Relaxed surfaces of LiP (P21/c)

Miller indices refer to the conventional cell with roughly a = 5.5 Å, b = 4.9 Å, c = 10.2 Å, beta = 117.1°. A slab's termination, or an adsorbate's site, needn't be the most stable one. Unless it was free, the lattice is the bulk crystal's, which may come from another functional.

A (100) slab (24 Li and 24 P atoms), relaxed in r2SCAN:
48
Lattice="4.9484 0 0 0 10.2356 0 0 0 26.7655" pbc="T T F"
Li 4.29 2.743 7.177
Li 1.899 4.844 7.184
Li 3.132 7.861 7.177
Li 0.576 9.962 7.184
P 3.075 0.334 7.474
P 1.773 2.141 7.462
P 4.347 5.452 7.474
P 0.701 7.259 7.462
P 0.6 2.144 9.343
P 1.874 7.262 9.343
P 4.202 0.346 9.382
P 3.221 5.463 9.382
Li 3.074 2.776 9.839
Li 0.75 4.817 9.809
Li 4.348 7.894 9.839
Li 1.724 9.934 9.809
Li 3.267 0.29 12.039
Li 0.575 2.317 11.968
Li 4.156 5.408 12.039
Li 1.899 7.434 11.968
P 1.694 4.766 12.422
P 0.78 9.884 12.422
P 3.011 2.963 12.47
P 4.411 8.081 12.47
P 4.168 2.979 14.344
P 0.537 4.782 14.296
P 3.254 8.097 14.344
P 1.937 9.9 14.296
Li 1.682 2.337 14.726
Li 0.792 7.455 14.726
Li 4.374 0.31 14.798
Li 3.049 5.428 14.798
Li 0.6 4.969 16.927
Li 1.874 10.086 16.927
Li 3.225 2.928 16.956
Li 4.198 8.046 16.956
P 4.348 0.483 17.423
P 0.747 2.281 17.383
P 3.074 5.6 17.423
P 1.728 7.399 17.383
P 3.175 0.486 19.304
P 1.873 2.293 19.292
P 4.247 5.604 19.304
P 0.601 7.411 19.292
Li 4.373 2.901 19.582
Li 1.816 5.002 19.588
Li 3.05 8.019 19.582
Li 0.658 10.12 19.588

A (101) slab (24 Li and 24 P atoms), relaxed in r2SCAN:
48
Lattice="4.9484 0 0 0 13.7813 0 0 0 26.8646" pbc="T T F"
Li 4.186 0.826 7.226
P 1.704 0.657 7.648
Li 0.49 12.111 8.312
P 2.968 12.739 8.376
Li 3.094 10.165 8.992
P 0.476 1.397 9.347
P 0.679 9.749 9.473
Li 2.956 1.977 9.659
Li 1.877 7.421 10.036
P 4.314 8.073 10.112
P 4.136 13.499 10.119
Li 1.655 13.076 10.739
Li 4.292 5.504 10.787
P 1.838 10.417 11.236
P 1.772 5.046 11.264
Li 4.306 11.184 11.471
Li 0.585 2.606 11.641
P 3.046 3.357 11.915
P 3.207 8.76 11.9
Li 0.745 8.324 12.513
Li 3.217 0.699 12.596
P 0.595 5.695 13.024
P 0.711 0.228 13.196
Li 3.081 6.449 13.259
Li 1.868 11.561 13.606
P 4.237 4 13.669
P 4.353 12.314 13.841
Li 1.732 3.529 14.268
Li 4.203 9.685 14.352
P 1.903 0.871 14.949
P 1.741 9.249 14.964
Li 4.364 1.622 15.223
Li 0.642 6.825 15.393
P 3.111 7.593 15.628
P 3.176 12.963 15.6
Li 3.294 4.934 16.125
Li 0.656 12.505 16.077
P 0.813 4.51 16.746
P 0.635 9.936 16.752
Li 3.071 10.588 16.828
Li 1.992 2.251 17.206
P 4.27 8.26 17.391
P 4.473 2.831 17.518
Li 1.855 7.845 17.872
P 1.98 5.27 18.488
Li 4.458 5.898 18.553
P 3.244 3.571 19.217
Li 0.762 3.402 19.639

A (001) slab (16 Li and 16 P atoms), relaxed in r2SCAN:
32
Lattice="4.9484 0 0 0 5.6013 0 0 0 31.5818" pbc="T T F"
Li 4.221 3.521 7.303
P 1.735 3.685 7.72
Li 2.959 0.313 8.498
P 0.473 5.291 8.613
P 2.943 2.785 9.361
Li 0.54 2.048 9.68
P 4.195 4.407 10.254
Li 1.697 4.463 11.006
Li 3.262 1.12 11.569
P 0.774 1.169 12.288
Li 4.394 3.572 12.817
P 1.955 2.827 13.143
P 4.43 0.369 13.919
Li 1.919 5.231 14.245
P 3.251 2.03 14.772
Li 0.786 2.079 15.513
Li 4.162 4.323 16.068
P 1.697 4.372 16.81
Li 3.03 1.171 17.337
P 0.518 0.431 17.663
P 2.994 3.575 18.439
Li 0.555 2.83 18.764
P 4.174 5.233 19.294
Li 1.687 5.282 20.012
Li 3.252 1.939 20.576
P 0.753 1.995 21.328
Li 4.409 4.354 21.902
P 2.006 3.617 22.221
P 4.475 1.111 22.969
Li 1.989 0.487 23.084
P 3.213 2.717 23.862
Li 0.728 2.881 24.279

A (10-1) slab (16 Li and 16 P atoms), relaxed in r2SCAN:
32
Lattice="4.9484 0 0 0 9.0752 0 0 0 26.4825" pbc="T T F"
Li 0.471 2.1 7.366
P 2.965 2.169 7.81
P 1.732 3.731 8.811
Li 4.247 4.372 8.88
P 4.158 1.149 9.385
Li 1.634 0.546 9.499
Li 1.959 6.046 10.002
P 0.52 2.697 10.377
P 4.409 6.411 10.544
Li 3.033 2.929 11.118
P 0.797 7.951 11.47
Li 3.298 8.675 11.48
Li 0.802 4.685 12.202
P 3.292 5.412 12.167
Li 0.546 1.35 12.63
P 1.964 6.976 13.071
P 2.984 1.605 13.412
Li 4.402 7.231 13.852
P 1.657 3.169 14.316
Li 4.147 3.896 14.28
P 4.151 0.63 15.012
Li 1.651 8.981 15.003
Li 1.916 5.652 15.364
P 0.539 2.17 15.938
P 4.428 5.884 16.105
Li 2.989 2.535 16.481
Li 3.314 8.035 16.984
P 0.791 7.433 17.098
Li 0.701 4.209 17.603
P 3.216 4.85 17.672
P 1.984 6.412 18.672
Li 4.478 6.481 19.117
